Relaxed surfaces of TiGa3Ir4 (Im-3m)

Miller indices refer to the conventional cell with roughly a = 6.1 Å. A slab's termination, or an adsorbate's site, needn't be the most stable one. Unless it was free, the lattice is the bulk crystal's, which may come from another functional.

A (110) slab (9 Ga, 12 Ir and 3 Ti atoms), relaxed in r2SCAN with the first 8 atoms held:
24
Lattice="5.2704 0 0 -1.7568 4.969 0 0 0 25.4581" pbc="T T F"
Ga 0 0 11.653
Ir 2.635 0 11.653
Ir -0.878 2.484 11.653
Ti 1.757 2.484 11.653
Ir 0.878 1.242 13.805
Ga 3.514 1.242 13.805
Ga 0 3.727 13.805
Ir 2.635 3.727 13.805
Ga 1.757 2.484 7.053
Ti 0 0 7.269
Ir 2.635 0 7.505
Ir -0.878 2.484 7.505
Ir 0.862 1.22 9.543
Ga 3.486 1.262 9.493
Ga 0.027 3.707 9.493
Ir 2.651 3.749 9.543
Ir 2.635 0 15.886
Ir -0.878 2.484 15.886
Ga 1.757 2.484 15.959
Ti 0 0 16.071
Ir 0.903 1.277 18
Ir 2.611 3.692 18
Ga 3.55 1.216 18.298
Ga -0.037 3.753 18.298

A (211) slab (15 Ga, 20 Ir and 5 Ti atoms), relaxed in r2SCAN:
40
Lattice="5.2704 0 0 0 8.6065 0 0 0 27.1224" pbc="T T F"
Ga 5.2 6.543 7.379
Ir 2.602 6.43 7.711
Ga 3.51 4.196 8.461
Ti 3.535 8.567 8.51
Ir 0.81 4.407 8.715
Ir 0.836 8.515 8.769
Ga 1.767 2.164 9.168
Ir 4.331 2.15 9.839
Ga 1.692 6.444 9.974
Ir 4.311 6.469 9.964
Ti 5.246 4.257 11.014
Ir 2.645 0.051 11.098
Ga 5.264 0.053 11.097
Ir 2.618 4.27 11.129
Ir 0.857 2.166 12.346
Ga 3.491 2.157 12.287
Ga 3.483 6.456 12.325
Ir 0.85 6.458 12.364
Ti 1.757 0.028 13.561
Ir 4.392 0.002 13.561
Ga 1.757 4.295 13.561
Ir 4.392 4.296 13.561
Ga 0.023 2.157 14.835
Ir 2.657 2.166 14.776
Ga 0.03 6.456 14.798
Ir 2.664 6.458 14.759
Ir 0.869 0.051 16.024
Ga 3.52 0.053 16.025
Ir 0.896 4.27 15.993
Ti 3.537 4.257 16.109
Ga 1.821 6.444 17.148
Ir 4.473 6.469 17.159
Ir 4.453 2.15 17.283
Ga 1.746 2.164 17.954
Ir 2.703 4.407 18.408
Ir 2.678 8.515 18.353
Ti 5.249 8.567 18.613
Ga 0.003 4.196 18.661
Ir 0.912 6.43 19.412
Ga 3.584 6.543 19.743

A (321) slab (21 Ga, 28 Ir and 7 Ti atoms, net moment 0.5 μB), relaxed in r2SCAN with the first 20 atoms held:
56
Lattice="5.2704 0 0 -1.7568 13.1466 0 0 0 26.0853" pbc="T T F"
Ga 1.757 0.939 11.416
Ir 4.392 0.939 11.416
Ir 0.878 7.512 11.416
Ti 3.514 7.512 11.416
Ga 1.757 5.165 12.229
Ir 4.392 5.165 12.229
Ir 0.878 11.738 12.229
Ga 3.514 11.738 12.229
Ti 0 2.817 13.043
Ir 2.635 2.817 13.043
Ir -0.878 9.39 13.043
Ga 1.757 9.39 13.043
Ir 0.878 0.47 13.856
Ga 3.514 0.47 13.856
Ga 0 7.043 13.856
Ir 2.635 7.043 13.856
Ir 0.878 4.695 14.669
Ga 3.514 4.695 14.669
Ti 0 11.269 14.669
Ir 2.635 11.269 14.669
Ga 0.007 12.535 7.455
Ir 2.575 12.417 7.562
Ga 3.358 10.109 7.917
Ti 1.611 3.742 8.234
Ga -0.044 1.411 8.442
Ir 0.734 10.206 8.356
Ir 4.288 3.707 8.453
Ga 1.742 7.902 8.806
Ir 2.493 1.483 9.005
Ir -0.944 8.094 9.114
Ga -0.061 5.764 9.478
Ti 1.731 12.207 9.723
Ir 2.534 5.654 9.774
Ir -0.922 12.246 9.884
Ga -0.051 9.886 10.648
Ir 0.901 3.309 10.651
Ga 3.514 3.264 10.682
Ir 2.591 9.883 10.685
Ir 4.407 2.339 15.445
Ga 1.785 2.368 15.439
Ir 0.909 8.93 15.414
Ga 3.574 8.923 15.434
Ga 0.083 0.014 16.227
Ir 2.715 0.001 16.226
Ir -0.792 6.516 16.281
Ti 1.778 6.521 16.561
Ir 2.682 4.183 16.961
Ir -0.782 10.842 17.077
Ga 0.03 4.295 17.382
Ga 1.752 10.793 17.376
Ir 2.682 8.522 17.644
Ir 0.986 1.923 17.723
Ga 0.026 8.426 17.869
Ti 3.591 1.913 17.987
Ir 2.717 12.816 18.462
Ga 0.074 12.862 18.74
